Relaxed structures from a DFT study of thiophene adsorbed on bare monoclinic WO3(001)

They can include metastable forms and reference structures, such as a clean host or a free molecule. Learned potentials proposed many of the starting structures, and made any amorphous part.

A slab (C4H4O96SW32), relaxed in r2SCAN+rVV10 with the first 64 atoms held:
137
Lattice="10.4162 0 0 -0.0416 10.4161 0 0 0 37" pbc="T T F"
O 4.424 1.112 5
O 9.318 1.441 5.007
O 9.612 6.32 5
O 4.089 6.649 5.007
W 4.149 1.048 6.661
W 9.277 1.123 6.662
O 8.126 4.812 6.746
O 2.88 4.854 6.699
W 4.048 6.331 6.662
W 9.336 6.256 6.661
O 2.897 10.02 6.746
O 8.067 10.062 6.699
O 2.665 2.281 6.782
O 5.561 5.127 6.781
O 7.852 7.489 6.782
O 0.332 10.335 6.781
O 7.856 2.3 7.171
O 0.109 2.528 7.24
O 5.28 2.561 7.194
O 0.368 5.108 7.168
O 2.628 7.508 7.171
O 5.297 7.737 7.24
O 0.051 7.769 7.194
O 5.555 10.316 7.168
W 1.564 3.659 7.407
W 6.673 3.763 7.408
W 6.751 8.867 7.407
W 1.444 8.971 7.408
O 9.296 0.739 8.964
O 3.805 1.02 8.976
O 4.067 5.947 8.964
O 8.992 6.228 8.976
O 1.916 3.687 9.095
O 6.723 4.072 9.104
O 7.103 8.895 9.095
O 1.494 9.28 9.104
W 4.215 0.994 10.665
W 9.344 1.102 10.664
O 0.459 2.131 10.727
O 5.624 2.179 10.667
O 8.207 2.538 10.728
O 0.05 4.708 10.725
W 9.402 6.202 10.665
W 4.115 6.31 10.664
O 5.646 7.339 10.727
O 0.395 7.387 10.667
O 2.978 7.746 10.728
O 5.237 9.916 10.725
O 3.039 2.491 11.233
O 5.211 4.751 11.222
O 2.626 5.152 11.223
O 8.226 7.699 11.233
O -0.018 9.959 11.222
O 7.813 10.36 11.223
W 1.601 3.622 11.293
W 6.707 3.693 11.293
O 7.883 5.107 11.284
W 6.788 8.83 11.293
W 1.478 8.902 11.293
O 2.654 10.315 11.284
O 4.554 1.029 12.857
O 9.432 1.367 12.868
O 9.741 6.237 12.857
O 4.203 6.575 12.868
O 6.739 3.248 12.976
O 1.2 3.591 12.987
O 1.505 8.461 12.977
O 6.392 8.802 12.989
W 4.144 0.987 14.548
O 3.062 4.719 14.544
W 4.236 6.128 14.548
W 9.335 6.197 14.549
W 9.466 0.929 14.558
O 2.72 2.135 14.607
O 8.32 4.674 14.608
O 5.742 5.082 14.604
O 7.91 7.345 14.608
O 3.087 9.878 14.601
O 8.251 9.937 14.572
O 0.509 10.295 14.631
O 7.971 2.093 15.125
O 5.294 2.489 15.124
O 0.486 5.13 15.114
O 2.739 7.292 15.114
O 0.064 7.7 15.128
O 5.666 10.333 15.12
O 0.136 2.449 15.184
W 6.815 3.514 15.174
W 1.541 3.63 15.176
O 5.319 7.649 15.177
W 1.59 8.719 15.178
W 6.724 8.833 15.176
O 3.811 0.92 16.728
O 4.229 5.732 16.715
O 9.021 6.128 16.741
O 9.467 0.569 16.777
O 1.965 3.62 16.864
O 6.861 3.907 16.869
O 7.137 8.798 16.865
O 1.659 9.092 16.877
W 4.19 0.955 18.411
W 4.284 6.067 18.407
W 9.38 6.168 18.429
W 9.522 0.879 18.483
O 0.51 2.074 18.611
O 5.642 2.081 18.556
O 8.301 2.346 18.59
O 0.424 7.288 18.579
O 5.678 7.252 18.615
O 3.102 7.534 18.621
O 5.329 9.913 18.64
O 0.153 4.715 18.685
O 3.105 2.346 19.05
W 6.899 3.496 19.135
O 5.369 4.691 19.056
O 2.817 5.04 19.098
O 8.054 4.98 19.148
O 8.287 7.549 19.059
W 6.801 8.786 19.15
O 0.158 9.883 19.053
O 7.979 10.226 19.065
W 1.629 3.587 19.161
W 1.677 8.699 19.155
O 2.832 10.189 19.157
O 6.86 3.122 20.786
O 1.364 3.498 20.829
O 1.664 8.333 20.804
O 6.492 8.719 20.812
S 9.504 1.576 21.416
H 7.304 0.645 21.923
H 1.425 1.011 21.857
C 0.418 0.674 22.036
C 8.357 0.474 22.071
C 10.357 10.008 22.737
C 8.937 9.892 22.754
H 0.611 9.308 23.214
H 8.399 9.098 23.254

A slab (C4H4O96SW32), relaxed in r2SCAN+rVV10 with the first 64 atoms held:
137
Lattice="10.4162 0 0 -0.0416 10.4161 0 0 0 37" pbc="T T F"
O 4.424 1.112 5
O 9.318 1.441 5.007
O 9.612 6.32 5
O 4.089 6.649 5.007
W 4.149 1.048 6.661
W 9.277 1.123 6.662
O 8.126 4.812 6.746
O 2.88 4.854 6.699
W 4.048 6.331 6.662
W 9.336 6.256 6.661
O 2.897 10.02 6.746
O 8.067 10.062 6.699
O 2.665 2.281 6.782
O 5.561 5.127 6.781
O 7.852 7.489 6.782
O 0.332 10.335 6.781
O 7.856 2.3 7.171
O 0.109 2.528 7.24
O 5.28 2.561 7.194
O 0.368 5.108 7.168
O 2.628 7.508 7.171
O 5.297 7.737 7.24
O 0.051 7.769 7.194
O 5.555 10.316 7.168
W 1.564 3.659 7.407
W 6.673 3.763 7.408
W 6.751 8.867 7.407
W 1.444 8.971 7.408
O 9.296 0.739 8.964
O 3.805 1.02 8.976
O 4.067 5.947 8.964
O 8.992 6.228 8.976
O 1.916 3.687 9.095
O 6.723 4.072 9.104
O 7.103 8.895 9.095
O 1.494 9.28 9.104
W 4.215 0.994 10.665
W 9.344 1.102 10.664
O 0.459 2.131 10.727
O 5.624 2.179 10.667
O 8.207 2.538 10.728
O 0.05 4.708 10.725
W 9.402 6.202 10.665
W 4.115 6.31 10.664
O 5.646 7.339 10.727
O 0.395 7.387 10.667
O 2.978 7.746 10.728
O 5.237 9.916 10.725
O 3.039 2.491 11.233
O 5.211 4.751 11.222
O 2.626 5.152 11.223
O 8.226 7.699 11.233
O -0.018 9.959 11.222
O 7.813 10.36 11.223
W 1.601 3.622 11.293
W 6.707 3.693 11.293
O 7.883 5.107 11.284
W 6.788 8.83 11.293
W 1.478 8.902 11.293
O 2.654 10.315 11.284
O 4.554 1.029 12.857
O 9.432 1.367 12.868
O 9.741 6.237 12.857
O 4.203 6.575 12.868
O 6.739 3.254 12.978
O 1.204 3.6 12.989
O 1.514 8.458 12.976
O 6.386 8.802 12.987
W 9.47 0.918 14.548
W 4.145 0.997 14.549
W 9.333 6.204 14.549
O 8.248 9.929 14.545
O 2.719 2.139 14.597
O 3.068 4.729 14.586
O 8.32 4.675 14.614
O 5.741 5.088 14.627
W 4.243 6.138 14.557
O 7.906 7.346 14.604
O 3.092 9.883 14.615
O 0.516 10.29 14.606
O 7.968 2.084 15.12
O 5.293 2.496 15.121
O 0.479 5.129 15.125
O 2.743 7.296 15.123
O 0.067 7.702 15.118
O 5.67 10.342 15.12
O 0.128 2.444 15.168
W 6.824 3.511 15.178
W 1.533 3.628 15.174
O 5.32 7.661 15.176
W 1.595 8.72 15.179
W 6.725 8.844 15.175
O 9.474 0.513 16.705
O 3.818 0.942 16.736
O 9.009 6.162 16.74
O 4.264 5.798 16.793
O 1.938 3.575 16.863
O 6.876 3.89 16.875
O 7.142 8.82 16.865
O 1.644 9.091 16.879
W 9.513 0.84 18.4
W 4.178 0.979 18.423
W 9.364 6.183 18.428
W 4.298 6.059 18.505
O 0.485 2.039 18.638
O 5.654 2.081 18.572
O 8.341 2.336 18.582
O 0.127 4.707 18.644
O 0.423 7.282 18.61
O 5.69 7.281 18.671
O 3.089 7.541 18.686
O 5.332 9.93 18.668
O 2.78 5.006 19.018
O 0.141 9.893 19.042
O 3.095 2.348 19.061
W 6.926 3.474 19.143
W 1.584 3.58 19.145
O 5.384 4.663 19.078
O 8.051 4.988 19.144
O 8.288 7.573 19.061
O 2.826 10.192 19.142
O 7.997 10.261 19.071
W 1.68 8.698 19.168
W 6.792 8.807 19.162
O 6.94 3.083 20.786
O 1.314 3.542 20.815
O 1.622 8.401 20.831
O 6.54 8.785 20.834
H 4.291 7.762 21.199
H 2.336 6.038 21.55
C 4.385 6.73 21.5
C 3.375 5.832 21.763
S 5.898 6.135 22.064
C 3.842 4.645 22.372
H 3.206 3.812 22.634
C 5.192 4.678 22.597
H 5.813 3.905 23.019

A slab (C4H4O96SW32), relaxed in r2SCAN+rVV10 with the first 64 atoms held:
137
Lattice="10.4162 0 0 -0.0416 10.4161 0 0 0 37" pbc="T T F"
O 4.424 1.112 5
O 9.318 1.441 5.007
O 9.612 6.32 5
O 4.089 6.649 5.007
W 4.149 1.048 6.661
W 9.277 1.123 6.662
O 8.126 4.812 6.746
O 2.88 4.854 6.699
W 4.048 6.331 6.662
W 9.336 6.256 6.661
O 2.897 10.02 6.746
O 8.067 10.062 6.699
O 2.665 2.281 6.782
O 5.561 5.127 6.781
O 7.852 7.489 6.782
O 0.332 10.335 6.781
O 7.856 2.3 7.171
O 0.109 2.528 7.24
O 5.28 2.561 7.194
O 0.368 5.108 7.168
O 2.628 7.508 7.171
O 5.297 7.737 7.24
O 0.051 7.769 7.194
O 5.555 10.316 7.168
W 1.564 3.659 7.407
W 6.673 3.763 7.408
W 6.751 8.867 7.407
W 1.444 8.971 7.408
O 9.296 0.739 8.964
O 3.805 1.02 8.976
O 4.067 5.947 8.964
O 8.992 6.228 8.976
O 1.916 3.687 9.095
O 6.723 4.072 9.104
O 7.103 8.895 9.095
O 1.494 9.28 9.104
W 4.215 0.994 10.665
W 9.344 1.102 10.664
O 0.459 2.131 10.727
O 5.624 2.179 10.667
O 8.207 2.538 10.728
O 0.05 4.708 10.725
W 9.402 6.202 10.665
W 4.115 6.31 10.664
O 5.646 7.339 10.727
O 0.395 7.387 10.667
O 2.978 7.746 10.728
O 5.237 9.916 10.725
O 3.039 2.491 11.233
O 5.211 4.751 11.222
O 2.626 5.152 11.223
O 8.226 7.699 11.233
O -0.018 9.959 11.222
O 7.813 10.36 11.223
W 1.601 3.622 11.293
W 6.707 3.693 11.293
O 7.883 5.107 11.284
W 6.788 8.83 11.293
W 1.478 8.902 11.293
O 2.654 10.315 11.284
O 4.554 1.029 12.857
O 9.432 1.367 12.868
O 9.741 6.237 12.857
O 4.203 6.575 12.868
O 6.739 3.255 12.977
O 1.2 3.588 12.988
O 1.507 8.46 12.976
O 6.39 8.791 12.988
W 9.459 0.916 14.548
W 4.152 0.984 14.549
O 3.065 4.716 14.546
W 4.231 6.126 14.549
O 8.248 9.924 14.542
O 2.721 2.128 14.601
O 8.325 4.674 14.625
O 5.741 5.085 14.624
W 9.348 6.193 14.559
O 7.917 7.336 14.628
O 3.092 9.875 14.599
O 0.511 10.291 14.62
O 7.968 2.086 15.111
O 5.294 2.49 15.12
O 0.494 5.122 15.117
O 2.74 7.294 15.113
O 0.071 7.699 15.13
O 5.674 10.331 15.11
O 0.133 2.438 15.186
W 6.818 3.513 15.177
W 1.541 3.612 15.173
O 5.321 7.647 15.184
W 1.594 8.723 15.178
W 6.726 8.824 15.177
O 9.432 0.527 16.718
O 3.827 0.914 16.723
O 4.206 5.752 16.731
O 9.062 6.129 16.787
O 1.978 3.587 16.858
O 6.868 3.879 16.877
O 7.14 8.816 16.866
O 1.662 9.106 16.875
W 4.215 0.936 18.405
W 9.494 0.859 18.41
W 4.265 6.066 18.427
W 9.427 6.145 18.482
O 0.489 2.035 18.602
O 5.648 2.081 18.557
O 8.321 2.322 18.65
O 0.173 4.674 18.604
O 0.438 7.316 18.562
O 5.66 7.256 18.634
O 5.338 9.909 18.629
O 3.088 7.535 18.678
O 8.272 7.551 19.048
O 3.112 2.331 19.058
W 1.639 3.541 19.142
O 5.36 4.689 19.057
O 2.803 5.021 19.099
O 8.041 4.963 19.128
O 0.136 9.905 19.057
O 2.831 10.196 19.148
O 7.994 10.235 19.095
W 6.888 3.501 19.152
W 1.668 8.722 19.161
W 6.821 8.761 19.158
O 6.836 3.143 20.804
O 1.306 3.474 20.801
O 1.603 8.406 20.821
O 6.502 8.728 20.818
S 10.144 6.089 21.416
H 9.365 3.829 21.916
H 9.421 8.38 21.862
C 9.156 7.351 22.043
C 9.121 4.867 22.066
C 8.104 6.842 22.739
C 8.084 5.418 22.753
H 7.328 4.826 23.249
H 7.359 7.463 23.218

A slab (C4H4O96SW32), relaxed in r2SCAN+rVV10 with the first 64 atoms held:
137
Lattice="10.4162 0 0 -0.0416 10.4161 0 0 0 37" pbc="T T F"
O 4.424 1.112 5
O 9.318 1.441 5.007
O 9.612 6.32 5
O 4.089 6.649 5.007
W 4.149 1.048 6.661
W 9.277 1.123 6.662
O 8.126 4.812 6.746
O 2.88 4.854 6.699
W 4.048 6.331 6.662
W 9.336 6.256 6.661
O 2.897 10.02 6.746
O 8.067 10.062 6.699
O 2.665 2.281 6.782
O 5.561 5.127 6.781
O 7.852 7.489 6.782
O 0.332 10.335 6.781
O 7.856 2.3 7.171
O 0.109 2.528 7.24
O 5.28 2.561 7.194
O 0.368 5.108 7.168
O 2.628 7.508 7.171
O 5.297 7.737 7.24
O 0.051 7.769 7.194
O 5.555 10.316 7.168
W 1.564 3.659 7.407
W 6.673 3.763 7.408
W 6.751 8.867 7.407
W 1.444 8.971 7.408
O 9.296 0.739 8.964
O 3.805 1.02 8.976
O 4.067 5.947 8.964
O 8.992 6.228 8.976
O 1.916 3.687 9.095
O 6.723 4.072 9.104
O 7.103 8.895 9.095
O 1.494 9.28 9.104
W 4.215 0.994 10.665
W 9.344 1.102 10.664
O 0.459 2.131 10.727
O 5.624 2.179 10.667
O 8.207 2.538 10.728
O 0.05 4.708 10.725
W 9.402 6.202 10.665
W 4.115 6.31 10.664
O 5.646 7.339 10.727
O 0.395 7.387 10.667
O 2.978 7.746 10.728
O 5.237 9.916 10.725
O 3.039 2.491 11.233
O 5.211 4.751 11.222
O 2.626 5.152 11.223
O 8.226 7.699 11.233
O -0.018 9.959 11.222
O 7.813 10.36 11.223
W 1.601 3.622 11.293
W 6.707 3.693 11.293
O 7.883 5.107 11.284
W 6.788 8.83 11.293
W 1.478 8.902 11.293
O 2.654 10.315 11.284
O 4.554 1.029 12.857
O 9.432 1.367 12.868
O 9.741 6.237 12.857
O 4.203 6.575 12.868
O 6.741 3.254 12.978
O 1.201 3.59 12.987
O 1.506 8.459 12.976
O 6.396 8.791 12.989
W 4.15 0.984 14.548
W 4.236 6.128 14.55
W 9.465 0.92 14.55
O 2.721 2.134 14.602
O 3.069 4.718 14.551
O 8.329 4.673 14.627
O 5.745 5.086 14.62
W 9.351 6.192 14.558
O 7.919 7.334 14.644
O 3.09 9.877 14.599
O 8.254 9.926 14.552
O 0.514 10.293 14.621
O 7.97 2.085 15.115
O 5.295 2.491 15.124
O 0.498 5.128 15.109
O 2.741 7.294 15.113
O 0.069 7.7 15.128
O 5.674 10.335 15.104
O 0.134 2.445 15.181
W 6.82 3.512 15.177
W 1.544 3.617 15.175
O 5.322 7.652 15.18
W 1.593 8.721 15.181
W 6.728 8.829 15.175
O 9.463 0.542 16.731
O 3.813 0.912 16.711
O 4.22 5.759 16.726
O 9.09 6.11 16.811
O 1.963 3.601 16.864
O 6.879 3.887 16.876
O 7.131 8.831 16.867
O 1.65 9.09 16.881
W 9.516 0.861 18.426
W 4.198 0.952 18.393
W 4.279 6.067 18.424
O 5.664 2.074 18.518
W 9.396 6.152 18.515
O 0.508 2.039 18.642
O 0.433 7.297 18.649
O 5.661 7.265 18.644
O 5.331 9.918 18.633
O 8.343 2.335 18.656
O 0.166 4.68 18.695
O 3.095 7.543 18.673
O 3.136 2.356 19.028
O 5.363 4.684 19.041
O 8.259 7.572 19.015
W 6.888 3.48 19.144
O 2.808 5.041 19.095
O 0.14 9.899 19.074
O 2.825 10.209 19.129
O 7.996 10.252 19.087
W 1.64 3.563 19.16
O 8.028 4.971 19.157
W 1.679 8.711 19.179
W 6.807 8.795 19.151
O 6.792 3.102 20.788
O 1.413 3.471 20.832
O 1.665 8.417 20.843
O 6.513 8.756 20.815
H 0.726 6.001 21.212
C 10.11 5.969 21.522
H 9.536 8.055 21.517
C 9.27 7.034 21.756
S 9.422 4.505 22.104
C 8.056 6.649 22.372
C 8.005 5.303 22.612
H 7.26 7.334 22.621
H 7.195 4.734 23.041
